Relaxed structures from a DFT study of AlF3 adsorbed on Al/Co-terminated CoAl(110)

They can include metastable forms and reference structures, such as a clean host or a free molecule. Learned potentials proposed many of the starting structures, and made any amorphous part.

A slab (Al33Co32F3), relaxed in rev-vdW-DF2 with the first 32 atoms held:
68
Lattice="9.8332 0 0 -3.2777 9.2708 0 0 0 22.5" pbc="T T F"
Al 0 0 6
Co 2.458 0 6
Al 4.917 0 6
Co 7.375 0 6
Co -0.819 2.318 6
Al 1.639 2.318 6
Co 4.097 2.318 6
Al 6.555 2.318 6
Al -1.639 4.635 6
Co 0.819 4.635 6
Al 3.278 4.635 6
Co 5.736 4.635 6
Co -2.458 6.953 6
Al 0 6.953 6
Co 2.458 6.953 6
Al 4.917 6.953 6
Co 0.819 1.159 8.007
Al 3.278 1.159 8.007
Co 5.736 1.159 8.007
Al 8.194 1.159 8.007
Al 0 3.477 8.007
Co 2.458 3.477 8.007
Al 4.917 3.477 8.007
Co 7.375 3.477 8.007
Co -0.819 5.794 8.007
Al 1.639 5.794 8.007
Co 4.097 5.794 8.007
Al 6.555 5.794 8.007
Al -1.639 8.112 8.007
Co 0.819 8.112 8.007
Al 3.278 8.112 8.007
Co 5.736 8.112 8.007
Co 2.457 0.001 10.045
Al 4.916 0.005 10.011
Co 7.374 0.002 9.997
Co -0.817 2.316 9.987
Al 1.649 2.325 10.006
Co 4.093 2.313 10.026
Al 6.557 2.322 10.006
Co 0.817 4.635 9.997
Al 3.279 4.64 10.011
Co 5.732 4.638 9.996
Al 8.191 4.633 10.006
Co -2.455 6.958 10.025
Al -0.005 6.952 10.011
Co 2.46 6.952 9.991
Al 4.913 6.95 10.011
Al 6.551 9.259 10.006
Co 0.812 1.164 11.906
Co 5.751 1.173 11.924
Co 2.459 3.498 11.919
Co 7.377 3.475 11.925
Co -0.828 5.775 11.925
Co 4.087 5.801 11.939
Co 0.816 8.115 11.907
Co 5.716 8.104 11.919
Al 4.925 3.489 12.136
Al 1.627 5.801 12.131
Al 6.547 5.783 12.136
Al 3.267 8.121 12.131
Al 8.221 1.171 12.152
Al -0.002 3.447 12.153
Al 3.3 1.172 12.334
Al -1.645 8.087 12.33
Al 1.217 0.876 14.201
F 2.989 1.251 14.24
F -1.814 8.352 14.238
F 0.449 1.411 15.571

A slab (Al33Co32F3), relaxed in rev-vdW-DF2 with the first 32 atoms held:
68
Lattice="9.8332 0 0 -3.2777 9.2708 0 0 0 22.5" pbc="T T F"
Al 0 0 6
Co 2.458 0 6
Al 4.917 0 6
Co 7.375 0 6
Co -0.819 2.318 6
Al 1.639 2.318 6
Co 4.097 2.318 6
Al 6.555 2.318 6
Al -1.639 4.635 6
Co 0.819 4.635 6
Al 3.278 4.635 6
Co 5.736 4.635 6
Co -2.458 6.953 6
Al 0 6.953 6
Co 2.458 6.953 6
Al 4.917 6.953 6
Co 0.819 1.159 8.007
Al 3.278 1.159 8.007
Co 5.736 1.159 8.007
Al 8.194 1.159 8.007
Al 0 3.477 8.007
Co 2.458 3.477 8.007
Al 4.917 3.477 8.007
Co 7.375 3.477 8.007
Co -0.819 5.794 8.007
Al 1.639 5.794 8.007
Co 4.097 5.794 8.007
Al 6.555 5.794 8.007
Al -1.639 8.112 8.007
Co 0.819 8.112 8.007
Al 3.278 8.112 8.007
Co 5.736 8.112 8.007
Co 2.453 0.007 9.995
Al 4.911 0.001 10.014
Co -0.811 2.313 9.987
Al 1.642 2.323 10.011
Co 4.097 2.318 10.001
Al 6.553 2.316 9.995
Al -1.635 4.635 10.021
Co 0.824 4.638 9.997
Al 3.277 4.631 10.013
Co 5.742 4.641 10.016
Co 2.454 6.948 9.981
Al 0 6.959 9.997
Al 4.923 6.955 10.034
Co 7.358 6.951 10.037
Co 4.103 9.264 10.004
Al 6.555 9.266 10.04
Co 0.84 1.188 11.938
Co 5.754 1.172 11.926
Co 7.375 3.428 11.907
Co 2.455 3.473 11.94
Co -0.774 5.82 11.916
Co 4.107 5.815 11.95
Co 0.798 8.1 11.926
Co 5.734 8.09 12.019
Al 3.3 1.157 12.142
Al 8.205 1.161 12.105
Al -0.006 3.497 12.133
Al 4.907 3.498 12.146
Al -1.632 8.124 12.12
Al 3.22 8.103 12.077
Al 1.681 5.8 12.175
Al 6.624 5.712 12.305
F 6.405 5.754 14.198
Al 4.736 6.468 14.178
F 5.274 8.139 14.161
F 3.9 6.081 15.559

A slab (Al33Co32F3), relaxed in rev-vdW-DF2 with the first 32 atoms held:
68
Lattice="9.8332 0 0 -3.2777 9.2708 0 0 0 22.5" pbc="T T F"
Al 0 0 6
Co 2.458 0 6
Al 4.917 0 6
Co 7.375 0 6
Co -0.819 2.318 6
Al 1.639 2.318 6
Co 4.097 2.318 6
Al 6.555 2.318 6
Al -1.639 4.635 6
Co 0.819 4.635 6
Al 3.278 4.635 6
Co 5.736 4.635 6
Co -2.458 6.953 6
Al 0 6.953 6
Co 2.458 6.953 6
Al 4.917 6.953 6
Co 0.819 1.159 8.007
Al 3.278 1.159 8.007
Co 5.736 1.159 8.007
Al 8.194 1.159 8.007
Al 0 3.477 8.007
Co 2.458 3.477 8.007
Al 4.917 3.477 8.007
Co 7.375 3.477 8.007
Co -0.819 5.794 8.007
Al 1.639 5.794 8.007
Co 4.097 5.794 8.007
Al 6.555 5.794 8.007
Al -1.639 8.112 8.007
Co 0.819 8.112 8.007
Al 3.278 8.112 8.007
Co 5.736 8.112 8.007
Al 0.002 0.002 10.016
Co 2.463 0.002 9.995
Co -0.817 2.325 10.007
Al 1.637 2.32 10.012
Co 4.095 2.318 10.003
Al 6.541 2.298 9.978
Al -1.636 4.639 10.018
Co 0.814 4.627 10.023
Al 3.279 4.638 10.016
Co 5.742 4.64 10.007
Co 7.369 6.945 10.023
Al 0.005 6.961 9.998
Co 2.458 6.958 9.995
Al 4.92 6.952 10.012
Al 1.638 9.27 10.022
Co 4.098 9.269 10.003
Co 0.822 1.183 11.927
Co 5.742 1.168 11.932
Co 7.344 3.433 11.884
Co 2.442 3.475 11.935
Co -0.797 5.827 11.894
Co 4.119 5.805 11.927
Co 0.814 8.105 11.939
Co 5.739 8.097 11.935
Al 3.282 1.161 12.139
Al 8.212 1.17 12.137
Al 4.921 3.497 12.138
Al 1.663 5.796 12.13
Al -1.646 8.136 12.13
Al 3.278 8.116 12.138
Al -0.02 3.478 12.391
Al 6.564 5.776 12.39
Al 7.582 3.77 14.185
F -0.445 3.783 14.276
F 6.992 5.477 14.275
F 7.013 2.966 15.523
